Relaxed point defects in O5La3YTe (P3m1)

Each is one defect in a periodic cell, named by the atoms that it adds and removes. Nearby atoms may have rearranged, and its site needn't be the most stable one. Unless it was free, the lattice is the bulk crystal's, which may come from another functional.

Te in place of one La atom (La20O35Te8Y7, charge -1), relaxed in r2SCAN:
70
Lattice="-7.9721 -6.904 0 -9.9651 3.452 0 0 0 -13.4768" pbc="T T T"
O -7.95 -0.062 -13.461
O -10.046 -3.419 -13.372
O -5.921 -3.342 -13.373
O -11.938 0.032 -13.449
O -9.996 3.294 -13.423
La -7.964 -4.598 -12.059
La -11.92 -4.594 -12.003
La -9.967 -1.194 -11.987
La -5.964 -1.159 -12.005
La -1.947 -1.187 -11.993
La -13.986 -1.103 -12.036
La -7.975 2.28 -12
O -9.938 -5.77 -11.365
O -15.954 -2.311 -11.382
O -12.009 -2.287 -11.369
O -7.953 -2.317 -11.352
O -3.969 -2.289 -11.315
O -9.927 1.093 -11.289
O -5.944 1.17 -11.344
O -7.969 -4.608 -9.658
O -11.881 -4.564 -9.603
O -9.979 -1.272 -9.588
O -13.952 -1.156 -9.65
O -1.959 -1.159 -9.615
O -5.98 -1.136 -9.629
O -7.937 2.292 -9.631
Y -12.008 -2.288 -9.154
Y -9.914 -5.798 -9.125
Y -15.949 -2.301 -9.108
Y -7.932 -2.326 -9.116
Y -3.991 -2.305 -9.08
Y -9.944 1.147 -9.057
Y -5.969 1.146 -9.102
Te -13.92 -3.457 -6.954
Te -5.982 -3.47 -6.979
Te -17.896 -3.441 -6.968
Te -11.941 -0.06 -6.95
Te -3.95 0.024 -6.96
Te -7.97 -0.029 -6.946
Te -9.866 -3.525 -6.82
La -1.945 -1.184 -4.636
La -14.044 -1.136 -4.582
La -5.923 -1.135 -4.621
La -7.996 2.315 -4.588
La -11.987 -4.55 -4.542
La -10 -1.178 -4.531
Te -8.714 -4.185 -4.325
O -10.04 -5.885 -3.948
O -3.96 -2.273 -3.948
O -12.047 -2.246 -3.919
O -7.872 -2.167 -3.933
O -9.975 1.107 -3.933
O -5.975 1.162 -3.934
O -15.668 -2.494 -3.807
O -11.956 -4.6 -2.121
O -9.968 -1.18 -2.098
O -1.972 -1.154 -2.146
O -5.957 -1.142 -2.12
O -8 2.221 -2.089
O -13.955 -1.089 -2.044
O -7.963 -4.611 -1.765
La -9.986 -5.794 -1.464
La -15.904 -2.363 -1.527
La -11.985 -2.301 -1.484
La -7.943 -2.266 -1.464
La -3.966 -2.265 -1.5
La -9.983 1.134 -1.475
La -5.983 1.153 -1.496
O -13.963 -3.473 -0.069
O -3.925 0.016 -0.03

Te in place of one La atom (La20O35Te8Y7, charge -3), relaxed in r2SCAN:
70
Lattice="-7.9721 -6.904 0 -9.9651 3.452 0 0 0 -13.4768" pbc="T T T"
O -10.23 -3.335 -13.434
O -5.662 -3.206 -13.363
O -11.935 0.023 -13.431
O -9.976 3.06 -13.377
La -7.964 -4.615 -12.066
La -11.967 -4.583 -12.043
La -10 -1.177 -12.009
La -5.962 -1.178 -12.024
La -1.932 -1.174 -11.997
La -13.967 -1.065 -12.028
La -8.024 2.269 -12.033
O -9.953 -5.734 -11.396
O -15.944 -2.312 -11.424
O -7.974 -2.338 -11.383
O -6.001 1.145 -11.423
O -12.021 -2.291 -11.344
O -3.944 -2.255 -11.28
O -9.947 1.102 -11.28
O -12.021 -4.64 -9.691
O -9.982 -1.154 -9.653
O -7.958 2.306 -9.653
O -7.949 -4.631 -9.625
O -14.009 -1.118 -9.647
O -5.992 -1.13 -9.649
O -1.953 -1.128 -9.615
Y -5.993 1.147 -9.161
Y -9.943 -5.75 -9.123
Y -15.966 -2.289 -9.119
Y -12.005 -2.302 -9.135
Y -7.998 -2.338 -9.114
Y -4.014 -2.293 -9.072
Y -9.965 1.155 -9.067
Te -10.06 -3.433 -7.154
Te -13.983 -3.465 -6.973
Te -6.039 -3.459 -6.964
Te -11.972 -0.018 -6.965
Te -7.964 -0.024 -6.962
Te -3.967 0.024 -6.968
Te -7.962 -6.852 -6.945
La -11.91 -4.55 -4.629
La -9.963 -1.257 -4.625
La -1.931 -1.189 -4.626
La -14.033 -1.142 -4.604
La -5.922 -1.143 -4.617
La -7.984 2.293 -4.603
Te -8.713 -4.193 -4.036
O -12.036 -2.257 -3.992
O -3.955 -2.275 -3.967
O -9.964 1.069 -3.982
O -5.946 1.157 -3.972
O -10.106 -5.921 -3.891
O -7.87 -2.106 -3.867
O -15.62 -2.527 -3.802
O -11.967 -4.612 -2.164
O -9.977 -1.196 -2.152
O -1.935 -1.153 -2.145
O -13.939 -1.082 -2.093
O -5.945 -1.14 -2.124
O -7.985 2.201 -2.112
La -9.963 -5.753 -1.481
La -15.842 -2.384 -1.518
La -11.955 -2.325 -1.538
La -7.973 -2.298 -1.475
La -3.948 -2.258 -1.506
La -9.97 1.093 -1.509
La -5.954 1.143 -1.541
O -7.846 -4.668 -0.938
O -13.978 -3.462 -0.122
O -3.914 0.058 -0.071
O -8.015 -0.123 -0.032

Te in place of one La atom (La20O35Te8Y7, charge -5), relaxed in r2SCAN:
70
Lattice="-7.9721 -6.904 0 -9.9651 3.452 0 0 0 -13.4768" pbc="T T T"
O -14.033 -3.389 -13.467
O -11.905 -0.005 -13.412
O -10.229 -3.3 -13.329
O -5.67 -3.251 -13.345
O -9.904 3.145 -13.329
La -7.947 -4.585 -12.108
La -11.956 -4.537 -12.062
La -5.934 -1.174 -12.081
La -13.963 -1.078 -12.051
La -7.964 2.334 -12.071
La -9.967 -1.196 -12.034
La -1.889 -1.182 -12.029
O -9.938 -5.733 -11.438
O -15.945 -2.269 -11.378
O -7.94 -2.315 -11.38
O -5.962 1.15 -11.433
O -12.003 -2.266 -11.317
O -3.912 -2.249 -11.311
O -9.899 1.1 -11.324
O -11.964 -4.608 -9.707
O -9.945 -1.166 -9.662
O -5.953 -1.128 -9.68
O -1.918 -1.129 -9.674
O -7.901 2.322 -9.689
O -7.948 -4.591 -9.642
O -13.976 -1.103 -9.645
Y -9.907 -5.731 -9.165
Y -5.957 1.151 -9.192
Y -15.944 -2.265 -9.116
Y -11.959 -2.282 -9.116
Y -7.959 -2.324 -9.121
Y -3.982 -2.289 -9.105
Y -9.91 1.156 -9.117
Te -17.916 -3.456 -7.061
Te -9.995 -3.427 -7.091
Te -13.932 -3.477 -6.994
Te -5.982 -3.417 -6.953
Te -11.915 0.039 -6.973
Te -7.904 -0.007 -7.003
Te -3.912 0.049 -7.037
La -11.904 -4.635 -4.551
La -13.927 -1.186 -4.641
La -9.881 -1.232 -4.621
La -5.752 -1.021 -4.565
La -8.049 2.321 -4.62
La -1.987 -1.054 -4.546
Te -8.625 -4.873 -4.028
O -3.873 -2.44 -3.972
O -10.004 1.088 -3.95
O -6.081 1.285 -3.978
O -11.947 -2.293 -3.947
O -15.457 -2.577 -3.818
O -7.828 -1.592 -3.846
O -3.592 0.242 -3.53
O -9.984 -1.212 -2.116
O -5.886 -1.171 -2.071
O -7.978 2.24 -2.066
O -11.991 -4.486 -1.985
O -1.835 -1.175 -2.007
O -13.954 -1.08 -2.048
La -15.925 -2.333 -1.585
La -7.944 -2.29 -1.635
La -5.927 1.128 -1.593
La -11.977 -2.246 -1.502
La -3.904 -2.235 -1.548
La -9.896 1.082 -1.502
La -10.069 -5.8 -1.429
O -7.925 -4.59 -0.954
O -7.946 -0.117 -0.074
O -3.95 0.016 -0.042

Te in place of one Y atom (La21O35Te8Y6, charge +1), relaxed in r2SCAN:
70
Lattice="-7.9721 -6.904 0 -9.9651 3.452 0 0 0 -13.4768" pbc="T T T"
O -12.026 -0.079 -13.455
O -9.876 -3.475 -13.442
O -8.005 0.074 -13.443
O -15.945 -2.314 -12.068
La -9.969 -1.163 -12.078
La -11.934 -4.618 -12.037
La -2.014 -1.169 -12.037
La -5.983 -1.141 -12.042
La -8.008 -4.571 -11.94
La -13.903 -1.15 -11.937
La -7.996 2.233 -11.946
O -9.973 -5.8 -11.393
O -11.911 -2.349 -11.385
O -4.016 -2.284 -11.393
O -7.965 -2.245 -11.389
O -10.035 1.112 -11.397
O -5.936 1.156 -11.409
O -7.99 1.878 -9.657
O -11.96 -4.625 -9.629
O -8.29 -4.411 -9.637
O -9.972 -1.164 -9.644
O -5.968 -1.152 -9.635
O -2.005 -1.148 -9.627
O -13.627 -0.987 -9.627
Y -10.035 -5.718 -9.163
Y -11.889 -2.292 -9.163
Y -8.035 -2.26 -9.169
Y -3.914 -2.269 -9.167
Y -9.984 1.054 -9.175
Y -5.988 1.05 -9.178
Te -15.932 -2.289 -8.213
Te -13.818 -3.527 -6.98
Te -6.001 -3.253 -6.985
Te -10.051 3.35 -6.987
Te -3.995 0.02 -6.852
Te -10.016 -3.465 -6.838
Te -7.93 -0.048 -6.838
Te -11.937 0.064 -6.842
La -7.959 -4.602 -4.464
La -13.956 -1.151 -4.468
La -9.963 -1.154 -4.492
La -7.968 2.299 -4.452
La -11.885 -4.619 -4.421
La -2.041 -1.198 -4.428
La -5.996 -1.076 -4.418
O -15.939 -2.307 -4.047
O -9.906 -5.797 -3.881
O -11.99 -2.303 -3.888
O -7.951 -2.327 -3.88
O -4.047 -2.321 -3.88
O -9.95 1.176 -3.884
O -5.959 1.219 -3.864
O -11.875 -4.619 -2.099
O -7.92 -4.636 -2.085
O -14.003 -1.178 -2.094
O -9.965 -1.155 -2.08
O -2.041 -1.214 -2.108
O -6.006 -1.08 -2.094
O -7.969 2.353 -2.078
La -9.916 -5.813 -1.408
La -11.984 -2.303 -1.432
La -7.958 -2.325 -1.429
La -4.051 -2.317 -1.408
La -9.955 1.168 -1.429
La -5.947 1.216 -1.399
La -15.938 -2.303 -1.253
O -13.761 -3.526 -0.116
O -6 -3.26 -0.106
O -0.167 -0.13 -0.108
O -3.978 -0.009 -0.029

Te in place of one Y atom (La21O35Te8Y6, charge -1), loosely relaxed in r2SCAN:
70
Lattice="-7.9721 -6.904 0 -9.9651 3.452 0 0 0 -13.4768" pbc="T T T"
O -9.912 -3.473 -13.387
O -11.975 -0.059 -13.355
O -7.999 0.114 -13.423
O -15.989 -2.269 -12.199
La -11.947 -4.627 -11.985
La -2.007 -1.207 -11.972
La -13.869 -1.148 -11.96
La -9.958 -1.125 -11.986
La -5.969 -1.139 -11.993
La -7.978 2.241 -12.028
La -8.075 -4.522 -11.922
O -9.978 -5.845 -11.363
O -11.901 -2.341 -11.336
O -4.027 -2.315 -11.327
O -7.95 -2.202 -11.331
O -9.964 1.158 -11.283
O -5.981 1.156 -11.321
O -8.405 -4.333 -9.678
O -11.91 -4.669 -9.579
O -2.021 -1.187 -9.559
O -9.979 -1.137 -9.577
O -5.947 -1.127 -9.571
O -13.666 -0.983 -9.592
O -8.036 2.128 -9.548
Te -15.25 -2.808 -9.272
Y -9.961 -5.747 -9.071
Y -11.875 -2.333 -9.107
Y -7.995 -2.275 -9.06
Y -5.908 1.085 -9.098
Y -3.987 -2.284 -9.042
Y -10.052 1.131 -9.021
Te -13.925 -3.45 -6.96
Te -7.962 -6.895 -6.863
Te -5.996 -3.48 -6.883
Te -7.991 0.041 -6.875
Te -3.989 0.04 -6.862
Te -10.006 -3.443 -6.832
Te -11.978 -0.04 -6.834
La -2.007 -1.176 -4.553
La -6.02 -1.129 -4.583
La -11.896 -4.631 -4.48
La -7.949 -4.617 -4.55
La -9.984 -1.163 -4.512
La -13.997 -1.121 -4.493
La -8.015 2.33 -4.506
O -9.94 -5.778 -3.882
O -15.938 -2.296 -3.88
O -12.014 -2.32 -3.892
O -7.996 -2.317 -3.891
O -4.055 -2.31 -3.901
O -9.957 1.145 -3.883
O -5.978 1.247 -3.937
O -2.049 -1.204 -2.156
O -6.03 -1.068 -2.186
O -11.888 -4.629 -2.124
O -9.992 -1.17 -2.072
O -7.986 2.349 -2.052
O -7.954 -4.627 -2.044
O -13.982 -1.153 -2.017
La -7.952 -2.309 -1.465
La -4.085 -2.259 -1.468
La -9.991 1.168 -1.46
La -5.96 1.2 -1.48
La -9.929 -5.838 -1.437
La -11.978 -2.335 -1.444
La -15.962 -2.281 -1.32
O -13.726 -3.585 -0.057
O -6.017 -3.137 -0.116
O -10.186 3.236 -0.095
O -4.025 -0.021 -0.027

Te in place of one Y atom (La21O35Te8Y6, charge -3), loosely relaxed in r2SCAN:
70
Lattice="-7.9721 -6.904 0 -9.9651 3.452 0 0 0 -13.4768" pbc="T T T"
O -9.884 -3.504 -13.428
O -12.008 -0.116 -13.362
O -8.008 0.152 -13.432
O -15.971 -2.315 -12.184
La -11.907 -4.663 -11.965
La -2.013 -1.209 -12.009
La -9.992 -1.132 -11.981
La -5.964 -1.083 -11.997
La -8.117 -4.488 -11.891
La -8.007 2.233 -11.876
La -13.82 -1.127 -11.832
O -9.958 -5.891 -11.397
O -11.864 -2.446 -11.358
O -4.043 -2.245 -11.397
O -7.928 -2.146 -11.446
O -5.937 1.204 -11.367
O -10.059 1.138 -11.341
O -9.143 -3.912 -9.851
O -12.94 -0.672 -9.74
O -11.999 -4.714 -9.55
O -9.901 -1.079 -9.573
O -5.95 -1.074 -9.606
O -2.019 -1.104 -9.574
O -8.021 1.726 -9.648
Te -6.069 -5.11 -9.468
Y -10.052 -5.718 -9.064
Y -11.726 -2.355 -9.078
Y -3.888 -2.262 -9.118
Y -8.001 -2.2 -9.149
Y -10.03 1.121 -9.052
Y -6.01 1.117 -9.052
Te -5.965 -3.611 -7.132
Te -13.904 -3.47 -6.865
Te -9.899 -3.485 -6.752
Te -7.989 -0.055 -6.796
Te -3.999 -0.074 -6.832
Te -11.925 -0.04 -6.767
Te -9.998 3.421 -6.828
La -7.957 2.329 -4.554
La -7.961 -4.682 -4.493
La -11.931 -4.627 -4.532
La -13.943 -1.223 -4.511
La -9.95 -1.178 -4.458
La -1.996 -1.225 -4.532
La -6.002 -1.129 -4.496
O -9.922 -5.828 -3.869
O -7.931 -2.374 -3.869
O -4.089 -2.376 -3.918
O -15.932 -2.297 -3.89
O -9.92 1.135 -3.858
O -5.974 1.149 -3.886
O -11.961 -2.319 -3.836
O -11.891 -4.642 -2.141
O -2.057 -1.262 -2.141
O -6.013 -1.094 -2.134
O -7.951 2.359 -2.079
O -7.95 -4.657 -2.037
O -13.965 -1.192 -2.044
O -9.947 -1.177 -2.036
La -4.075 -2.332 -1.451
La -9.944 -5.861 -1.445
La -11.972 -2.356 -1.411
La -7.936 -2.351 -1.424
La -9.922 1.179 -1.445
La -5.954 1.212 -1.436
La -15.932 -2.299 -1.251
O -6.006 -3.21 -0.152
O -13.707 -3.571 -0.107
O -3.997 -0.009 -0.054
O -10.179 3.246 -0.135

Te in place of one Y atom (La21O35Te8Y6, charge -5), loosely relaxed in r2SCAN:
70
Lattice="-7.9721 -6.904 0 -9.9651 3.452 0 0 0 -13.4768" pbc="T T T"
O -9.907 -3.461 -13.442
O -11.979 -0.068 -13.399
O -8.028 0.049 -13.406
O -15.942 -2.318 -12.657
La -11.893 -4.634 -11.966
La -2.048 -1.204 -11.969
La -9.969 -1.147 -11.951
La -6.002 -1.09 -11.97
La -13.907 -1.167 -11.855
La -7.973 -4.578 -11.846
La -8.004 2.276 -11.845
O -9.943 -5.855 -11.367
O -4.084 -2.268 -11.37
O -5.908 1.206 -11.363
O -11.875 -2.407 -11.343
O -7.933 -2.199 -11.348
O -10.09 1.127 -11.332
O -8.744 -4.122 -9.689
O -13.101 -0.706 -9.706
O -8.016 1.376 -9.69
Te -15.92 -2.291 -9.624
O -5.942 -1.108 -9.552
O -11.939 -4.68 -9.546
O -9.96 -1.16 -9.539
O -2.071 -1.13 -9.547
Y -9.998 -5.743 -9.052
Y -11.87 -2.338 -9.06
Y -3.956 -2.289 -9.059
Y -7.984 -2.218 -9.058
Y -10.042 1.08 -9.052
Y -5.985 1.115 -9.057
Te -13.919 -3.458 -6.831
Te -9.956 -3.427 -6.772
Te -5.981 -3.431 -6.827
Te -11.937 -0.025 -6.77
Te -8.008 -0.005 -6.773
Te -3.988 -0.009 -6.827
Te -9.982 3.436 -6.839
La -7.951 -4.62 -4.559
La -13.966 -1.162 -4.552
La -7.968 2.323 -4.559
La -11.933 -4.604 -4.527
La -1.997 -1.175 -4.523
La -5.997 -1.137 -4.517
La -9.964 -1.152 -4.449
O -9.917 -5.794 -3.875
O -15.94 -2.303 -3.946
O -4.039 -2.323 -3.868
O -5.972 1.202 -3.873
O -11.962 -2.297 -3.838
O -7.981 -2.32 -3.835
O -9.95 1.151 -3.839
O -11.879 -4.637 -2.155
O -7.959 -4.623 -2.063
O -13.96 -1.157 -2.055
O -2.056 -1.217 -2.146
O -6.005 -1.075 -2.138
O -7.967 2.313 -2.06
O -9.964 -1.153 -2.039
La -9.93 -5.826 -1.437
La -15.939 -2.302 -1.41
La -11.964 -2.34 -1.408
La -7.949 -2.317 -1.405
La -4.066 -2.298 -1.436
La -9.973 1.173 -1.408
La -5.933 1.212 -1.438
O -13.578 -3.62 -0.103
O -6.023 -3.076 -0.105
O -0.324 -0.242 -0.098
O -3.993 0.002 -0.052

Te in place of one Y atom (La21O35Te8Y6, charge -2, atomic moments summing to 0.6 μB), relaxed in r2SCAN:
70
Lattice="-7.9721 -6.904 0 -9.9651 3.452 0 0 0 -13.4768" pbc="T T T"
O -12.01 -0.073 -13.37
O -7.966 0.116 -13.421
O -9.913 -3.455 -13.346
O -16.038 -2.247 -12.444
La -11.953 -4.601 -11.972
La -13.915 -1.161 -11.99
La -2.024 -1.206 -11.977
La -9.974 -1.138 -11.971
La -5.971 -1.124 -11.986
La -7.975 2.27 -12.006
La -8.085 -4.52 -11.926
O -9.986 -5.844 -11.361
O -11.922 -2.319 -11.315
O -4.037 -2.325 -11.314
O -7.952 -2.195 -11.331
O -9.99 1.147 -11.31
O -5.962 1.166 -11.33
O -8.438 -4.312 -9.687
O -11.908 -4.651 -9.566
O -2.028 -1.185 -9.567
O -10 -1.144 -9.574
O -5.957 -1.102 -9.565
O -13.737 -1.002 -9.587
O -8.036 2.048 -9.596
Te -15.199 -2.755 -9.405
Y -9.968 -5.744 -9.068
Y -11.929 -2.357 -9.075
Y -8.008 -2.263 -9.056
Y -5.943 1.153 -9.086
Y -4.01 -2.269 -9.043
Y -10.042 1.132 -9.043
Te -17.905 -3.452 -6.872
Te -5.989 -3.486 -6.884
Te -7.996 0.036 -6.864
Te -3.979 0.013 -6.863
Te -13.853 -3.493 -6.776
Te -9.982 -3.428 -6.825
Te -11.971 -0.023 -6.849
La -1.992 -1.178 -4.561
La -6.006 -1.139 -4.575
La -11.904 -4.626 -4.468
La -7.947 -4.62 -4.547
La -9.974 -1.161 -4.494
La -13.977 -1.145 -4.507
La -7.983 2.325 -4.517
O -9.918 -5.796 -3.875
O -15.945 -2.294 -3.9
O -7.99 -2.318 -3.88
O -4.042 -2.313 -3.91
O -9.952 1.137 -3.875
O -5.97 1.207 -3.893
O -11.972 -2.303 -3.847
O -2.045 -1.214 -2.17
O -6.016 -1.078 -2.184
O -11.884 -4.628 -2.101
O -7.978 2.335 -2.051
O -7.966 -4.614 -2.027
O -13.975 -1.16 -2.026
O -9.973 -1.166 -2.042
La -4.071 -2.27 -1.472
La -5.955 1.187 -1.461
La -9.935 -5.851 -1.436
La -15.958 -2.292 -1.36
La -11.972 -2.327 -1.429
La -7.935 -2.295 -1.45
La -9.984 1.168 -1.448
O -5.993 -3.079 -0.106
O -10.252 3.199 -0.101
O -13.695 -3.58 -0.048
O -4.009 -0.038 -0.036

Te in place of one Y atom (La21O35Te8Y6, charge -4, atomic moments summing to 0.6 μB), loosely relaxed in r2SCAN:
70
Lattice="-7.9721 -6.904 0 -9.9651 3.452 0 0 0 -13.4768" pbc="T T T"
O -9.9 -3.488 -13.43
O -12.003 -0.108 -13.356
O -8.006 0.156 -13.42
O -15.948 -2.326 -12.45
La -11.896 -4.66 -11.961
La -2.025 -1.23 -11.99
La -9.984 -1.142 -11.962
La -5.964 -1.086 -11.984
La -8.1 -4.502 -11.921
La -13.856 -1.149 -11.829
La -8.005 2.26 -11.848
O -9.95 -5.905 -11.4
O -4.056 -2.273 -11.369
O -7.921 -2.153 -11.431
O -5.933 1.208 -11.355
O -11.869 -2.438 -11.346
O -10.055 1.135 -11.33
O -9.171 -3.899 -9.877
O -13.024 -0.731 -9.705
O -9.905 -1.09 -9.56
O -5.95 -1.099 -9.582
O -2.041 -1.134 -9.561
O -8.01 1.662 -9.641
Te -6.149 -5.258 -9.537
O -11.988 -4.728 -9.548
Y -10.023 -5.726 -9.076
Y -11.738 -2.371 -9.075
Y -3.92 -2.302 -9.078
Y -7.987 -2.247 -9.12
Y -10.023 1.112 -9.043
Y -5.997 1.098 -9.043
Te -13.911 -3.45 -6.88
Te -5.968 -3.482 -6.914
Te -9.902 -3.464 -6.765
Te -11.916 -0.042 -6.771
Te -7.993 -0.045 -6.796
Te -3.978 -0.042 -6.834
Te -0.022 -0.014 -6.839
La -7.951 2.328 -4.565
La -7.947 -4.652 -4.511
La -11.928 -4.617 -4.538
La -13.95 -1.193 -4.529
La -9.951 -1.165 -4.454
La -1.989 -1.208 -4.528
La -5.993 -1.143 -4.517
O -9.915 -5.818 -3.873
O -4.055 -2.351 -3.891
O -15.93 -2.3 -3.91
O -9.919 1.141 -3.853
O -5.967 1.174 -3.895
O -11.953 -2.312 -3.844
O -7.957 -2.346 -3.848
O -11.878 -4.643 -2.156
O -2.05 -1.247 -2.144
O -6.008 -1.082 -2.147
O -7.949 2.349 -2.08
O -7.952 -4.638 -2.034
O -13.959 -1.179 -2.048
O -9.951 -1.162 -2.028
La -4.07 -2.317 -1.451
La -9.939 -5.857 -1.449
La -11.968 -2.353 -1.413
La -7.932 -2.325 -1.424
La -9.928 1.185 -1.433
La -5.941 1.214 -1.446
La -15.931 -2.297 -1.311
O -13.623 -3.608 -0.107
O -6.009 -3.131 -0.145
O -0.271 -0.231 -0.128
O -3.998 -0.018 -0.052

La in place of one O atom (La22O34Te7Y7, charge +1, atomic moments summing to 1.1 μB), loosely relaxed in r2SCAN:
70
Lattice="-7.9721 -6.904 0 -9.9651 3.452 0 0 0 -13.4768" pbc="T T T"
O -6.014 -3.501 -13.454
O -11.947 0.01 -13.463
O -3.985 -0.042 -13.459
La -11.982 -4.592 -12.071
La -13.949 -1.157 -12.081
La -2.005 -1.17 -12.081
La -10.015 -1.102 -12.105
La -5.911 -1.131 -12.089
La -7.974 2.277 -12.061
La -7.97 -4.576 -11.883
O -7.974 -2.168 -11.476
O -10.021 -5.787 -11.405
O -15.901 -2.339 -11.389
O -11.934 -2.31 -11.432
O -3.994 -2.339 -11.413
O -9.978 1.193 -11.406
O -5.978 1.15 -11.425
O -12.055 -4.612 -9.666
O -13.841 -1.206 -9.677
O -2.09 -1.215 -9.673
O -5.917 -1.063 -9.683
O -10.007 -1.021 -9.701
O -7.919 2.23 -9.656
Y -7.971 -1.899 -9.313
Y -10.281 -5.932 -9.223
Y -15.641 -2.483 -9.204
Y -4.012 -2.363 -9.18
Y -11.899 -2.291 -9.191
Y -10.008 1.202 -9.172
Y -5.979 1.149 -9.126
La -7.989 -4.479 -7.888
Te -13.938 -3.482 -6.871
Te -11.96 0.009 -6.914
Te -7.98 -0.024 -6.895
Te -4.017 -0.004 -6.877
Te -10.305 -3.319 -6.777
Te -5.644 -3.349 -6.789
Te -9.947 3.215 -6.838
La -13.9 -1.194 -4.459
La -5.998 -1.152 -4.473
La -2.021 -1.173 -4.498
La -9.961 -1.122 -4.477
La -7.947 2.303 -4.493
La -11.974 -4.657 -4.449
La -7.969 -4.605 -4.441
O -9.948 -5.767 -3.873
O -15.939 -2.287 -3.873
O -7.984 -2.309 -3.868
O -3.993 -2.321 -3.856
O -9.961 1.167 -3.874
O -11.93 -2.338 -3.834
O -5.995 1.126 -3.845
O -7.972 -4.598 -2.111
O -2.006 -1.157 -2.074
O -9.964 -1.14 -2.057
O -7.967 2.324 -2.095
O -11.959 -4.636 -2.041
O -13.929 -1.169 -2.048
O -5.986 -1.171 -2.046
La -3.979 -2.312 -1.456
La -9.947 1.174 -1.461
La -9.938 -5.76 -1.419
La -15.954 -2.293 -1.421
La -11.939 -2.331 -1.44
La -7.982 -2.314 -1.408
La -6.011 1.143 -1.428
O -7.989 0.075 -0.062
O -7.976 -6.871 -0.022
O -13.956 -3.46 -0.006
O -9.929 -3.472 -0.011

La in place of one O atom (La22O34Te7Y7, charge +3), loosely relaxed in r2SCAN:
70
Lattice="-7.9721 -6.904 0 -9.9651 3.452 0 0 0 -13.4768" pbc="T T T"
O -7.999 -6.825 -13.462
O -6.022 -3.523 -13.464
O -13.971 -3.449 -13.456
O -11.947 0.01 -13.465
O -3.962 -0.004 -13.446
La -11.977 -4.599 -12.07
La -13.96 -1.158 -12.101
La -10.001 -1.106 -12.14
La -5.932 -1.118 -12.113
La -1.998 -1.14 -12.092
La -7.966 2.291 -12.068
La -7.977 -4.591 -12.022
O -11.938 -2.304 -11.436
O -3.996 -2.324 -11.429
O -7.97 -2.231 -11.444
O -9.976 1.193 -11.418
O -5.98 1.153 -11.413
O -9.973 -5.744 -11.321
O -15.949 -2.31 -11.324
O -12.048 -4.603 -9.658
O -13.87 -1.184 -9.684
O -2.065 -1.197 -9.674
O -9.992 -1.052 -9.722
O -5.937 -1.081 -9.695
O -7.93 2.237 -9.652
Y -7.966 -1.851 -9.328
Y -10.339 -5.94 -9.17
Y -15.594 -2.512 -9.173
Y -11.947 -2.258 -9.229
Y -3.966 -2.325 -9.224
Y -10.003 1.153 -9.21
Y -5.984 1.15 -9.133
La -7.977 -4.432 -7.709
Te -13.92 -3.499 -6.862
Te -11.955 0.014 -6.939
Te -7.997 -0.006 -6.894
Te -4.046 -0.042 -6.87
Te -9.931 3.2 -6.91
Te -5.55 -3.352 -6.813
Te -10.388 -3.304 -6.811
La -5.993 -1.156 -4.463
La -2.028 -1.179 -4.502
La -9.961 -1.122 -4.472
La -7.948 2.29 -4.48
La -11.985 -4.665 -4.442
La -7.967 -4.613 -4.376
La -13.886 -1.208 -4.446
O -9.946 -5.77 -3.887
O -15.939 -2.299 -3.878
O -7.982 -2.319 -3.874
O -3.988 -2.33 -3.868
O -6.004 1.122 -3.85
O -9.967 1.169 -3.891
O -11.916 -2.342 -3.844
O -7.971 -4.605 -2.093
O -2.005 -1.16 -2.085
O -9.961 -1.136 -2.06
O -7.976 2.309 -2.078
O -11.97 -4.632 -2.047
O -13.923 -1.175 -2.05
O -5.976 -1.167 -2.046
La -3.971 -2.319 -1.46
La -9.965 1.164 -1.469
La -9.959 -5.766 -1.432
La -15.941 -2.302 -1.43
La -11.937 -2.33 -1.442
La -7.975 -2.306 -1.42
La -6.004 1.143 -1.429
O -9.912 -3.483 -0.004
O -7.979 0.034 -0.015

La in place of one O atom (La22O34Te7Y7, charge +5), loosely relaxed in r2SCAN:
70
Lattice="-7.9721 -6.904 0 -9.9651 3.452 0 0 0 -13.4768" pbc="T T T"
O -8.04 -6.875 -13.453
O -5.962 -3.529 -13.443
O -9.902 -3.393 -13.45
O -8.024 -0.238 -13.355
O -11.956 0.001 -13.401
O -3.761 0.078 -13.352
O -14.131 -3.297 -13.341
La -7.972 -4.597 -12.744
La -11.898 -4.612 -11.968
La -13.938 -1.177 -11.983
La -6.023 -1.206 -11.963
La -2.027 -1.151 -11.987
La -9.952 -1.122 -11.982
La -7.995 2.367 -11.961
O -5.982 1.146 -11.468
O -4.059 -2.352 -11.334
O -11.877 -2.338 -11.331
O -9.975 1.244 -11.329
O -9.647 -5.559 -10.946
O -7.964 -2.684 -10.93
O -16.274 -2.115 -10.931
La -7.979 -4.615 -9.676
O -12.061 -4.678 -9.615
O -13.799 -1.261 -9.593
O -2.175 -1.221 -9.598
O -9.944 -0.96 -9.594
O -5.991 -1.029 -9.611
O -7.848 2.26 -9.612
Y -5.982 1.151 -9.161
Y -4.031 -2.425 -9.101
Y -11.831 -2.273 -9.102
Y -10.062 1.245 -9.102
Y -15.373 -2.611 -8.822
Y -7.987 -1.658 -8.832
Y -2.553 0.815 -8.836
Te -7.977 -6.79 -7.111
Te -9.865 -3.506 -7.107
Te -6.075 -3.505 -7.101
Te -11.965 0.002 -6.941
Te -13.707 -3.573 -6.77
Te -4.21 -0.14 -6.769
Te -7.993 0.253 -6.783
La -1.995 -1.189 -4.597
La -13.915 -1.138 -4.601
La -9.997 -1.128 -4.604
La -11.941 -4.632 -4.466
La -7.972 -4.603 -4.536
La -6.014 -1.15 -4.472
La -7.953 2.33 -4.469
O -9.927 -5.777 -3.951
O -15.943 -2.26 -3.953
O -8.011 -2.321 -3.958
O -11.934 -2.323 -3.929
O -4.016 -2.31 -3.93
O -9.955 1.184 -3.927
O -5.977 1.15 -3.82
O -2.02 -1.204 -2.16
O -13.896 -1.149 -2.161
O -9.998 -1.101 -2.169
O -11.988 -4.593 -2.031
O -7.97 -4.6 -1.986
O -5.955 -1.13 -2.037
O -7.96 2.267 -2.035
La -10.029 -5.85 -1.563
La -15.831 -2.316 -1.564
La -8.022 -2.193 -1.567
La -11.923 -2.265 -1.487
La -3.975 -2.349 -1.486
La -10.007 1.163 -1.484
La -5.976 1.146 -1.403
